Relaxed crystal structures

Mn3Ga (Fm-3m), relaxed in r2SCAN:
{"group": "Fm-3m", "cell": {"a": 6.157}, "sites": [["Ga", "4a", 0, 0, 0], ["Mn", "4b", 0.5, 0.5, 0.5], ["Mn", "8c", 0.25, 0.25, 0.25]]}
